Relaxed surfaces of Zr3Re5W (R-3)

Miller indices refer to the conventional cell with roughly a = 9.2 Å, c = 25.9 Å. A slab's termination, or an adsorbate's site, needn't be the most stable one. Unless it was free, the lattice is the bulk crystal's, which may come from another functional.

A (11-20) slab (60 Re, 12 W and 36 Zr atoms), relaxed in r2SCAN:
108
Lattice="10.1317 0 0 1.7687 13.5741 0 0 0 27.377" pbc="T T F"
Zr 5.471 0.231 7.66
Zr 8.331 2.066 7.672
Re 5.499 3.405 7.733
Zr 2.654 4.783 7.662
Zr 5.558 6.558 7.68
Re 2.742 7.92 7.722
Zr 10.032 9.298 7.661
Zr 2.816 11.035 7.672
Re 10.074 12.448 7.704
Re 9.851 4.538 8.319
Re 8.449 6.84 8.335
Re 7.121 9.007 8.34
Re 5.709 11.287 8.323
Re 1.067 2.365 8.397
Re 4.368 13.465 8.396
W 0.06 0.035 8.995
W 3.599 2.217 8.982
Re 7.355 4.556 8.989
W 10.978 6.776 8.995
Re 4.59 9.051 8.999
W 8.224 11.3 8.997
Re 7.583 0.066 9.878
Re 6.22 2.213 9.872
Re 4.763 4.567 9.869
Re 3.446 6.736 9.886
Re 2.003 9.099 9.888
Re 10.818 11.27 9.878
Zr 1.801 4.24 10.644
Zr 6.396 7.062 10.639
Zr 9.163 8.77 10.639
Zr 6.378 13.28 10.642
Re 1.83 1.127 10.724
Zr 9.173 2.552 10.655
Re 9.172 5.651 10.709
Re 6.396 10.184 10.711
Zr 3.626 11.577 10.659
Re 6.903 1.136 12.11
Zr 4.134 2.547 12.119
Zr 6.891 4.245 12.125
Re 4.113 5.653 12.111
Zr 1.349 7.079 12.133
Zr 4.112 8.777 12.136
Re 1.339 10.186 12.117
Zr 8.705 11.601 12.135
Zr 11.455 13.302 12.138
Re 2.51 0.032 12.924
Re 1.153 2.224 12.923
Re 9.848 4.559 12.916
Re 8.508 6.751 12.915
Re 7.072 9.092 12.918
Re 5.722 11.275 12.921
W 5.066 0 13.689
Re 8.727 2.267 13.687
W 2.27 4.522 13.689
W 5.95 6.787 13.689
W 9.63 9.052 13.688
Re 3.173 11.307 13.69
Re 6.179 2.299 14.456
Re 4.829 4.482 14.459
Re 3.392 6.823 14.462
Re 2.052 9.015 14.461
Re 10.748 11.35 14.454
Re 9.39 13.542 14.453
Zr 0.446 0.272 15.239
Zr 3.195 1.974 15.242
Zr 7.789 4.798 15.241
Zr 10.552 6.495 15.244
Re 10.561 3.388 15.26
Re 7.788 7.921 15.266
Zr 5.01 9.329 15.252
Zr 7.766 11.027 15.258
Re 4.997 12.438 15.267
Zr 5.522 0.294 16.735
Zr 8.275 1.997 16.718
Re 5.504 3.391 16.666
Zr 2.738 4.804 16.738
Zr 5.504 6.512 16.738
Re 2.729 7.923 16.668
Zr 10.099 9.334 16.733
Zr 2.728 11.022 16.722
Re 10.07 12.447 16.653
Re 1.082 2.304 17.499
Re 9.898 4.475 17.489
Re 8.454 6.838 17.491
Re 7.137 9.007 17.508
Re 5.68 11.361 17.505
Re 4.317 13.509 17.499
W 3.676 2.274 18.38
Re 7.31 4.523 18.378
W 0.922 6.798 18.382
Re 4.546 9.018 18.388
W 8.301 11.357 18.395
W 11.84 13.54 18.382
Re 7.533 0.11 18.981
Re 4.78 4.567 19.037
Re 3.452 6.734 19.042
Re 10.834 11.209 18.98
Re 6.192 2.287 19.054
Re 2.049 9.036 19.058
Re 6.402 10.169 19.644
Re 1.827 1.126 19.673
Zr 9.084 2.539 19.705
Zr 1.868 4.276 19.716
Re 9.158 5.654 19.655
Zr 6.343 7.016 19.698
Zr 9.246 8.791 19.715
Zr 3.57 11.508 19.705
Zr 6.429 13.343 19.717

A (11-23) slab (60 Re, 12 W and 36 Zr atoms), relaxed in r2SCAN with the first 42 atoms held:
108
Lattice="10.1317 0 0 4.1815 15.3854 0 0 0 26.8092" pbc="T T F"
Re 10.786 2.577 11.178
Re 12.175 7.703 11.186
Re 13.571 12.836 11.188
W 8.227 3.271 11.561
W 9.624 8.399 11.562
W 11.016 13.528 11.562
Re 5.676 3.967 11.937
Re 7.065 9.093 11.945
Re 8.461 14.22 11.935
Zr 2.73 4.775 11.992
Zr 4.114 9.896 12.006
Zr 5.513 15.014 11.992
Zr 6.37 1.024 12.653
Zr 7.76 6.147 12.658
Zr 9.155 11.283 12.66
Re 9.345 1.544 13.276
Re 10.064 4.195 13.278
Re 10.742 6.681 13.275
Re 11.46 9.316 13.271
Re 12.139 11.808 13.272
Re 12.854 14.441 13.275
W 1.769 2.273 13.592
Re 3.162 7.401 13.592
Re 4.556 12.53 13.592
Re 3.605 0.351 13.906
Re 4.324 3.002 13.908
Re 4.997 5.49 13.909
Re 5.711 8.124 13.912
Re 6.39 10.615 13.913
Re 7.109 13.25 13.909
Zr 7.299 3.522 14.53
Zr 8.696 8.648 14.523
Zr 10.09 13.784 14.526
Re 7.993 0.579 15.246
Zr 2.206 4.918 15.192
Re 9.389 5.711 15.249
Zr 3.605 10.035 15.177
Re 10.786 10.838 15.238
Zr 4.989 15.156 15.192
W 5.442 1.275 15.623
W 6.835 6.403 15.622
W 8.227 11.532 15.621
W 9.696 0.121 7.597
W 11.093 5.243 7.593
W 12.497 10.372 7.604
Re 7.349 0.754 8.196
Zr 4.128 1.636 8.176
Re 8.756 5.879 8.188
Zr 5.5 6.687 8.173
Re 10.16 11.012 8.189
Zr 6.932 11.964 8.171
Zr 9.198 3.007 8.662
Zr 10.596 8.135 8.657
Zr 11.993 13.264 8.667
Re 1.306 1.069 9.136
Re 1.979 3.546 9.138
Re 2.693 6.18 9.145
Re 3.377 8.663 9.137
Re 4.106 11.335 9.14
Re 4.772 13.82 9.146
Re 4.415 4.298 9.585
W 5.839 9.428 9.556
Re 7.21 14.574 9.587
Re 6.352 2.417 9.798
Re 7.045 4.954 9.803
Re 7.751 7.534 9.791
Re 8.45 10.092 9.789
Re 9.147 12.673 9.802
Re 9.829 15.214 9.798
Zr 8.72 0.384 10.458
Zr 10.111 5.513 10.458
Zr 11.509 10.64 10.461
Zr 3.604 1.776 11.162
Zr 4.982 6.907 11.169
Zr 6.381 12.031 11.17
Re 2.858 1.972 16.028
Zr 10.033 2.773 16.01
Zr 11.43 7.917 15.987
Re 5.646 12.232 16.012
Zr 12.831 13.04 16.001
Re 4.246 7.107 16.07
Zr 4.958 4.141 16.721
Zr 6.368 9.303 16.721
Zr 7.742 14.411 16.712
Re 7.269 2.131 17.396
Re 7.981 4.726 17.404
Re 8.675 7.264 17.395
Re 9.376 9.857 17.412
Re 10.063 12.402 17.409
Re 10.766 14.988 17.389
Re 9.185 0.28 17.614
Re 10.565 5.361 17.6
W 11.951 10.543 17.646
Re 2.887 5.966 17.906
Re 3.619 8.754 17.906
Re 1.513 0.91 18.001
Re 2.199 3.455 17.988
Re 4.317 11.293 17.971
Re 5.039 13.826 17.992
Zr 4.443 1.535 18.489
Zr 5.842 6.671 18.458
Zr 7.246 11.801 18.476
Zr 9.598 2.88 19.003
Re 6.437 3.76 18.962
Zr 11.061 7.915 18.97
Re 7.831 8.863 18.968
Zr 12.441 13.288 19.011
Re 9.213 14.04 18.962

A (01-12) slab (40 Re, 8 W and 24 Zr atoms), relaxed in r2SCAN with the first 24 atoms held:
72
Lattice="9.205 0 0 0 10.1317 0 0 0 27.7299" pbc="T T F"
Re 1.586 3.605 12.025
Re 3.027 8.672 12.03
Zr 6.132 4.973 12.872
Zr 7.665 10.064 12.896
Re 3.816 2.927 13.125
Re 0.791 7.993 13.128
Re 4.603 0.375 13.158
Re 8.413 2.883 13.196
W 0 5.442 13.159
Re 5.392 7.958 13.189
Zr 1.54 0.807 13.435
Zr 3.065 5.909 13.443
Re 6.179 2.209 14.291
Re 7.628 7.279 14.287
Zr 1.538 3.579 15.135
Zr 3.063 8.681 15.143
Re 8.415 1.53 15.389
W 4.603 4.045 15.419
Re 5.394 6.604 15.382
Re 0 9.113 15.42
Re 3.812 1.495 15.45
Re 0.786 6.56 15.453
Zr 7.675 4.514 15.706
Zr 6.142 9.555 15.681
Re 3.111 1.194 7.882
Re 1.538 6.268 7.861
Zr 7.616 2.784 8.43
Zr 6.153 7.802 8.413
Re 0.823 0.748 8.638
Re 3.81 5.756 8.632
Re 5.365 0.643 8.715
Re 8.463 5.748 8.715
W 0.046 8.291 8.689
Re 4.552 3.203 8.765
Zr 1.569 3.639 8.935
Zr 3.053 8.707 8.957
Re 6.205 5.046 9.609
Re 7.613 10.113 9.591
Zr 1.567 6.36 10.637
Zr 3.053 1.298 10.657
W 9.198 1.759 10.881
Re 8.411 4.325 10.866
W 4.616 6.822 10.884
Re 5.39 9.387 10.865
Re 3.876 4.266 10.971
Re 0.727 9.315 10.961
Zr 6.146 2.232 11.191
Zr 7.655 7.324 11.189
Re 1.533 0.822 16.546
Re 3.056 5.898 16.558
Zr 6.102 2.178 17.386
Zr 7.711 7.268 17.372
Re 3.807 0.217 17.627
Re 0.771 5.271 17.621
Re 8.398 0.092 17.736
W 9.181 2.683 17.7
Re 5.401 5.169 17.75
W 4.625 7.774 17.716
Zr 1.586 8.207 17.939
Zr 3.013 3.136 17.953
Re 7.582 4.487 18.883
Re 6.215 9.576 18.865
Zr 1.48 0.798 19.629
Re 5.159 3.582 19.649
Zr 3.039 5.874 19.636
Re 8.671 8.68 19.674
Re 0.117 6.249 19.821
W 4.507 1.114 19.894
Re 0.606 3.721 19.907
Re 3.788 8.732 19.857
Zr 7.615 1.704 20.1
Zr 6.209 6.808 20.063

A (2-1-16) slab (80 Re, 16 W and 48 Zr atoms), relaxed in r2SCAN:
144
Lattice="13.6888 0 0 -6.1899 14.6929 0 0 0 27.3443" pbc="T T F"
Zr 4.441 1.767 7.743
Zr 0.237 11.673 7.716
Zr 2.416 6.784 7.768
Re 2.224 14.003 7.948
Re 7.462 1.614 7.982
Re 6.393 3.945 8.028
Re 3.099 11.592 7.971
Re 5.375 6.452 8.121
Re 4.247 9.104 8.108
Zr 10.468 1.522 8.349
Zr 8.426 6.283 8.388
Zr 6.19 11.406 8.363
Re 1.504 0.526 8.756
Re -0.561 5.586 8.756
Re -2.576 10.44 8.754
W 8.677 9.419 8.94
W 4.079 4.539 9.01
Re 10.841 4.488 9.001
W 1.978 9.521 9.014
W -0.073 14.375 9.036
Re 6.611 14.382 8.988
Re 6.322 8.416 9.307
Re 8.453 3.548 9.398
Re 4.261 13.356 9.388
Zr -0.4 2.702 9.643
Zr -4.611 12.511 9.639
Zr -2.479 7.565 9.67
Re 3.631 0.141 9.921
Re 2.645 2.566 9.941
Re 1.625 4.986 9.929
Re 0.608 7.421 9.926
Re -0.477 9.874 9.9
Re -1.547 12.354 9.91
Zr 1.571 12.215 10.437
Zr 5.75 2.406 10.473
Zr 3.69 7.308 10.485
Zr 8.529 0.71 10.685
Zr 6.458 5.584 10.71
Zr 4.354 10.505 10.688
Re 8.507 7.869 11
Re 7.431 10.367 10.985
Re 6.417 12.787 11.045
Re 11.586 0.591 11.059
Re 10.592 2.99 11.064
Re 9.542 5.471 11.074
Zr 0.956 0.398 11.425
Zr -1.086 5.308 11.437
Zr -3.188 10.19 11.396
Re 1.629 9.327 11.633
Re -0.451 14.238 11.629
Re 3.738 4.46 11.67
W 1.323 3.435 12.097
W 8.185 3.438 12.134
Re -0.764 8.326 12.066
W 6.11 8.339 12.084
Re -2.847 13.222 12.062
W 4.027 13.242 12.103
Re 8.42 12.201 12.549
Re 12.596 2.421 12.592
Re 10.511 7.308 12.582
Zr -0.479 11.344 12.738
Zr 3.691 1.545 12.786
Zr 1.63 6.452 12.79
Re 3.681 8.793 13.142
Re 2.645 11.171 13.123
Re 1.588 13.711 13.125
Re 6.81 1.391 13.157
Re 5.764 3.887 13.18
Re 4.752 6.285 13.17
Zr 9.896 1.288 13.528
Zr 5.749 11.069 13.51
Zr 7.835 6.182 13.555
Zr 10.558 4.451 13.834
Zr 8.472 9.338 13.789
Zr 6.411 14.232 13.816
Re 1.03 1.81 14.219
Re -0.027 4.35 14.221
Re -1.063 6.727 14.202
Re -2.134 9.235 14.175
Re -3.146 11.634 14.164
Re -4.192 14.129 14.187
Zr 3.098 4.177 14.606
Zr 0.988 9.068 14.554
Zr -1.072 13.975 14.558
Re 7.887 3.319 14.796
Re 5.796 8.212 14.762
Re 3.711 13.099 14.752
W 12.28 2.278 15.241
W 1.296 12.085 15.247
W 8.122 12.082 15.21
Re 5.465 2.298 15.282
Re 3.382 7.194 15.278
W 10.197 7.182 15.26
Re 3.07 1.282 15.716
Re 0.989 6.193 15.711
Re -1.12 11.06 15.674
Zr 7.852 0.429 15.919
Zr 5.807 5.33 15.948
Zr 3.704 10.212 15.907
Re 10.911 0.236 16.286
Re 9.89 2.733 16.299
Re 7.8 7.651 16.344
Re 6.765 10.049 16.27
Re 5.715 12.53 16.281
Re 8.876 5.153 16.359
Zr -3.84 9.936 16.635
Zr 0.279 0.117 16.659
Zr -1.736 5.016 16.656
Zr 1.047 3.305 16.908
Zr -1.072 8.212 16.86
Zr -3.132 13.114 16.871
Re 5.177 0.687 17.423
Re 4.165 3.166 17.434
Re 3.095 5.646 17.445
Re 2.01 8.1 17.419
Re 0.993 10.534 17.415
Re -0.026 12.954 17.404
Zr 7.229 3.009 17.706
Zr 5.097 7.955 17.675
Zr 3.018 12.818 17.701
Re 7.854 11.972 17.947
Re 12.046 2.164 17.956
Re 9.985 7.104 18.037
W 2.691 1.145 18.309
W 0.64 5.999 18.33
W -1.461 10.981 18.335
Re 5.466 11.033 18.344
Re 9.696 1.138 18.356
W 7.631 6.101 18.404
Re 7.304 0.301 18.588
Re 5.195 5.08 18.59
Re 3.179 9.935 18.588
Zr 10.117 4.114 18.981
Zr 7.881 9.237 18.957
Zr 5.839 13.998 18.995
Re -1.629 6.416 19.237
Re -2.757 9.068 19.223
Re -3.774 11.575 19.317
Re 0.394 1.517 19.396
Re -0.481 3.928 19.374
Re -4.844 13.906 19.363
Zr 2.382 3.847 19.628
Zr 0.203 8.736 19.576
Zr -1.822 13.753 19.601

A (2-1-13) slab (60 Re, 12 W and 36 Zr atoms), relaxed in r2SCAN with the first 45 atoms held:
108
Lattice="10.1317 0 0 4.1815 15.3854 0 0 0 26.8056" pbc="T T F"
Zr 3.204 4.632 11.142
Zr 4.602 9.767 11.145
Zr 5.992 14.895 11.138
Re 6.189 3.827 11.184
Re 7.576 8.957 11.176
Re 8.973 14.08 11.184
Re 8.738 3.132 11.561
W 10.132 8.261 11.561
Re 11.526 13.389 11.561
Re 1.159 2.442 11.937
Re 2.556 7.565 11.945
Re 3.943 12.695 11.937
Zr 4.14 1.627 11.983
Zr 5.53 6.755 11.976
Zr 6.927 11.89 11.979
Zr 9.17 0.261 12.663
Zr 10.569 5.379 12.677
Zr 11.968 10.525 12.677
Re 6.903 2.216 13.268
Re 7.621 4.849 13.271
Re 8.296 7.336 13.274
Re 9.017 9.987 13.276
Re 9.692 12.474 13.273
Re 10.406 15.11 13.269
W 5.066 4.13 13.591
W 6.458 9.259 13.592
W 7.855 14.387 13.59
Re 1.836 0.925 13.908
Re 2.511 3.412 13.911
Re 3.228 6.045 13.914
Re 3.907 8.536 13.913
Re 4.622 11.172 13.909
Re 5.296 13.66 13.906
Zr 9.695 2.882 14.505
Zr 11.093 8 14.519
Zr 12.477 13.121 14.505
Re 7.576 0.696 15.237
Zr 4.602 1.506 15.206
Re 8.973 5.819 15.245
Zr 5.992 6.634 15.199
Re 10.371 10.952 15.245
Zr 7.386 11.756 15.203
W 0 0 15.621
Re 1.394 5.128 15.621
Re 2.788 10.257 15.621
W 5.85 1.162 7.593
Re 7.284 6.29 7.669
Re 8.678 11.399 7.675
Zr 2.69 4.775 8.14
Zr 4.092 9.908 8.137
Zr 5.493 15.025 8.137
Re 8.192 0.53 8.197
Re 9.638 5.638 8.215
Re 11.046 10.772 8.216
Zr 9.126 8.532 8.646
Zr 7.758 3.384 8.7
Zr 10.553 13.671 8.704
Re 4.135 0.207 9.14
Re 4.857 2.862 9.14
Re 5.523 5.328 9.139
Re 6.239 7.991 9.13
Re 6.913 10.459 9.129
Re 7.645 13.122 9.137
W 2.405 2.097 9.558
W 3.797 7.23 9.557
W 5.197 12.358 9.555
Re 9.918 1.439 9.802
Re 10.605 3.976 9.805
Re 11.303 6.573 9.796
Re 11.996 9.119 9.795
Re 12.712 11.716 9.803
Re 13.403 14.259 9.802
Zr 8.252 6.011 10.45
Zr 9.651 11.152 10.448
Zr 6.871 0.887 10.466
Zr 6.95 3.621 16.005
Re 3.975 4.43 16.031
Zr 8.343 8.743 16.008
Re 5.368 9.552 16.036
Zr 9.737 13.878 16.005
Re 6.769 14.682 16.042
Zr 1.866 2.255 16.709
Zr 3.248 7.377 16.699
Zr 4.648 12.498 16.712
Re 8.999 1.671 17.399
Re 9.692 4.26 17.389
Re 10.378 6.807 17.39
Re 11.08 9.388 17.39
Re 11.776 11.935 17.393
Re 12.489 14.52 17.402
W 6.4 1.016 17.626
W 7.789 6.143 17.624
W 9.183 11.273 17.619
Re 3.936 0.362 17.978
Re 4.62 2.868 17.985
Re 5.313 5.457 17.977
Re 5.997 7.966 17.973
Re 6.714 10.578 17.977
Re 7.395 13.097 17.974
Zr 2.375 4.867 18.442
Zr 3.768 9.986 18.438
Zr 5.195 15.111 18.474
Re 11.937 7.771 18.948
Re 10.554 2.653 18.954
Zr 7.348 3.514 19.028
Zr 8.722 8.644 19.027
Re 13.329 12.884 18.957
Zr 10.109 13.772 19.022

A (0001) slab (80 Re, 16 W and 48 Zr atoms), relaxed in r2SCAN:
144
Lattice="9.205 0 0 0 15.9435 0 0 0 32.2557" pbc="T T F"
W 9.201 5.32 7.775
W 4.622 8.02 7.776
W 9.19 15.901 7.767
Zr 7.614 2.64 8.235
Zr 3.081 5.285 8.24
Zr 7.682 8.041 8.238
Zr 3.077 10.706 8.263
Zr 7.667 13.238 8.254
Zr 3.137 15.894 8.256
Re 5.342 1.286 9.643
Re 0.829 1.351 9.592
Re 0.821 3.916 9.601
Re 7.572 5.295 9.608
Re 5.38 6.59 9.613
Re 0.773 6.743 9.61
Re 2.984 8.015 9.605
Re 5.426 9.44 9.606
Re 7.696 10.682 9.644
Re 0.799 11.944 9.649
Re 0.839 14.498 9.587
Re 5.347 14.591 9.642
Re 7.565 15.928 9.597
Re 3.117 2.634 9.652
Re 5.341 3.922 9.652
Re 0.736 9.376 9.656
Re 5.402 12.006 9.657
Re 3.105 13.252 9.652
Zr 7.674 2.659 11.284
Zr 3.04 5.321 11.289
Zr 7.665 7.969 11.287
Zr 3.083 10.647 11.306
Zr 7.68 13.287 11.296
Zr 3.083 15.923 11.298
Re 9.193 5.315 11.788
W 4.594 7.979 11.795
W 0.011 15.94 11.78
Re 4.593 2.661 11.872
Re 0.012 10.627 11.883
Re 4.617 13.287 11.891
Zr 6.123 0.005 12.347
Zr 1.542 2.664 12.327
Zr 6.136 5.301 12.332
Zr 1.518 7.98 12.338
Zr 6.157 10.642 12.359
Zr 1.544 13.273 12.358
Re 8.416 1.369 13.947
Re 8.414 3.959 13.946
Re 1.559 5.314 13.947
Re 1.576 0.003 13.955
Re 3.807 1.292 13.97
Re 6.183 2.662 13.966
Re 3.806 4.032 13.971
Re 3.806 6.605 13.958
Re 8.415 6.676 13.951
Re 6.177 7.971 13.956
Re 3.813 9.331 13.965
Re 8.419 9.253 13.977
Re 1.583 10.628 13.982
Re 3.818 11.918 13.985
Re 8.421 11.994 13.979
Re 6.194 13.282 13.985
Re 8.427 14.584 13.954
Re 3.822 14.652 13.978
Zr 6.139 0.003 15.585
Zr 1.526 2.667 15.577
Zr 6.138 5.32 15.585
Zr 1.53 7.965 15.592
Zr 6.14 10.621 15.603
Zr 1.536 13.285 15.597
W 9.204 0.004 16.128
W 4.598 2.663 16.12
W 0 5.318 16.122
W 4.602 7.969 16.134
W 0.005 10.623 16.135
W 4.604 13.282 16.128
Zr 3.066 0.001 16.659
Zr 7.667 2.665 16.653
Zr 3.072 5.321 16.664
Zr 7.67 7.967 16.671
Zr 3.076 10.619 16.679
Zr 7.669 13.284 16.67
Re 7.614 0.005 18.271
Re 5.386 1.293 18.277
Re 0.785 1.368 18.271
Re 3.019 2.658 18.273
Re 0.789 3.955 18.29
Re 5.389 4.033 18.278
Re 7.631 5.315 18.3
Re 5.392 6.61 18.305
Re 0.796 6.681 18.298
Re 3.043 7.972 18.309
Re 0.797 9.254 18.285
Re 5.393 9.327 18.31
Re 7.625 10.624 18.289
Re 5.391 11.918 18.309
Re 0.796 11.994 18.286
Re 3.027 13.283 18.3
Re 0.781 14.578 18.277
Re 5.38 14.646 18.302
Zr 3.059 0.014 19.898
Zr 7.65 2.644 19.896
Zr 3.084 5.307 19.918
Zr 7.671 7.985 19.924
Zr 3.061 10.622 19.929
Zr 7.684 13.282 19.908
Re 9.19 0 20.365
Re 4.591 2.659 20.373
Re 0.009 10.625 20.384
W 0.008 5.308 20.461
Re 4.614 7.971 20.468
W 4.591 13.29 20.476
Zr 1.52 2.639 20.95
Zr 6.127 0 20.96
Zr 6.142 5.317 20.969
Zr 1.562 7.965 20.967
Zr 6.133 10.627 20.971
Zr 1.519 13.306 20.958
Re 1.498 0.035 22.604
Re 3.804 1.342 22.606
Re 8.405 1.281 22.599
Re 6.112 2.604 22.612
Re 8.382 3.847 22.649
Re 3.866 3.91 22.6
Re 3.829 6.544 22.646
Re 8.427 6.696 22.643
Re 6.236 7.991 22.648
Re 8.467 9.364 22.604
Re 1.486 10.653 22.604
Re 8.466 12.001 22.613
Re 8.46 14.639 22.613
Re 1.619 5.272 22.651
Re 3.781 9.371 22.655
Re 3.773 11.935 22.663
Re 6.242 13.302 22.659
Re 3.764 14.732 22.669
Zr 6.14 0.049 24.001
Zr 1.526 2.581 23.993
Zr 6.125 5.246 24.018
Zr 1.521 8.001 24.016
Zr 6.194 10.646 24.02
Zr 1.465 13.335 24
W 9.185 5.267 24.48
W 4.607 7.967 24.481
W 4.618 13.328 24.488
